Relaxed crystal structures

ScWB2 (Cmcm), relaxed in r2SCAN:
{"group": "Cmcm", "cell": {"a": 3.107, "b": 11.558, "c": 5.288}, "sites": [["Sc", "4c", 0, 0.9046, 0.25], ["W", "4c", 0, 0.6238, 0.25], ["B", "8f", 0, 0.252, 0.0865]]}

HfNbB2 (Cmcm), relaxed in r2SCAN:
{"group": "Cmcm", "cell": {"a": 3.163, "b": 11.815, "c": 5.357}, "sites": [["Hf", "4c", 0, 0.8968, 0.25], ["Nb", "4c", 0, 0.6155, 0.25], ["B", "8f", 0, 0.2508, 0.0843]]}

TiNbB2 (Cmcm), relaxed in r2SCAN:
{"group": "Cmcm", "cell": {"a": 3.08, "b": 11.331, "c": 5.235}, "sites": [["Ti", "4c", 0, 0.8908, 0.25], ["Nb", "4c", 0, 0.6069, 0.25], ["B", "8f", 0, 0.2508, 0.0836]]}

UNbB2 (Cmcm), relaxed in r2SCAN:
{"group": "Cmcm", "cell": {"a": 3.109, "b": 13.351, "c": 5.394}, "sites": [["U", "4c", 0, 0.906, 0.25], ["Nb", "4c", 0, 0.6343, 0.25], ["B", "8f", 0, 0.2522, 0.0846]]}

UNbB2 (Cmcm), no spin, relaxed in r2SCAN:
{"group": "Cmcm", "cell": {"a": 3.072, "b": 13.094, "c": 5.382}, "sites": [["U", "4c", 0, 0.9064, 0.25], ["Nb", "4c", 0, 0.6305, 0.25], ["B", "8f", 0, 0.2519, 0.0848]]}

TiNbB2 (Cmcm), relaxed in r2SCAN:
{"group": "Cmcm", "cell": {"a": 3.31, "b": 10.514, "c": 5.044}, "sites": [["Ti", "4c", 0, 0.4457, 0.25], ["Nb", "4c", 0, 0.7224, 0.25], ["B", "8f", 0, 0.0815, 0.0698]]}

NbB (Cmcm), relaxed in r2SCAN:
{"group": "Cmcm", "cell": {"a": 3.32, "b": 10.728, "c": 5.186}, "sites": [["Nb", "4c", 0, 0.445, 0.25], ["Nb", "4c", 0, 0.7269, 0.25], ["B", "8f", 0, 0.0852, 0.0759]]}

TiTaB2 (Cmcm), relaxed in r2SCAN:
{"group": "Cmcm", "cell": {"a": 3.303, "b": 10.459, "c": 5.019}, "sites": [["Ti", "4c", 0, 0.4464, 0.25], ["Ta", "4c", 0, 0.7234, 0.25], ["B", "8f", 0, 0.083, 0.0683]]}

TiWB2 (Cmcm), relaxed in r2SCAN:
{"group": "Cmcm", "cell": {"a": 3.211, "b": 10.197, "c": 4.995}, "sites": [["Ti", "4c", 0, 0.4445, 0.25], ["W", "4c", 0, 0.7264, 0.25], ["B", "8f", 0, 0.0878, 0.0695]]}

NbVB2 (Cmcm), relaxed in r2SCAN:
{"group": "Cmcm", "cell": {"a": 3.178, "b": 10.399, "c": 4.947}, "sites": [["V", "4c", 0, 0.4502, 0.25], ["Nb", "4c", 0, 0.7297, 0.25], ["B", "8f", 0, 0.0812, 0.0687]]}

TaVB2 (Cmcm), relaxed in r2SCAN:
{"group": "Cmcm", "cell": {"a": 3.173, "b": 10.341, "c": 4.934}, "sites": [["V", "4c", 0, 0.4501, 0.25], ["Ta", "4c", 0, 0.7299, 0.25], ["B", "8f", 0, 0.0823, 0.068]]}

TaCrB2 (Cmcm), relaxed in r2SCAN:
{"group": "Cmcm", "cell": {"a": 3.199, "b": 10.223, "c": 4.812}, "sites": [["Cr", "4c", 0, 0.4537, 0.25], ["Ta", "4c", 0, 0.729, 0.25], ["B", "8f", 0, 0.0823, 0.0639]]}

TaVB2 (Cmcm), relaxed in PBEsol:
{"group": "Cmcm", "cell": {"a": 3.157, "b": 10.305, "c": 4.915}, "sites": [["V", "4c", 0, 0.4502, 0.25], ["Ta", "4c", 0, 0.7298, 0.25], ["B", "8f", 0, 0.0825, 0.0677]]}

TaVB2 (Pbcm), relaxed in r2SCAN:
{"group": "Pbcm", "cell": {"a": 6.321, "b": 8.395, "c": 3.064}, "sites": [["Ta", "4d", 0.8681, 0.8976, 0.25], ["V", "4d", 0.3775, 0.8952, 0.25], ["B", "4d", 0.8643, 0.191, 0.25], ["B", "4d", 0.3901, 0.1882, 0.25]]}

TaVB2 (Pmc21), relaxed in r2SCAN:
{"group": "Pmc2_1", "cell": {"a": 3.068, "b": 4.5, "c": 5.907}, "sites": [["Ta", "2a", 0, 0.871, 0.177], ["V", "2b", 0.5, 0.6269, 0.8287], ["B", "2a", 0, 0.3665, 0.0397], ["B", "2b", 0.5, 0.1611, 0.9753]]}
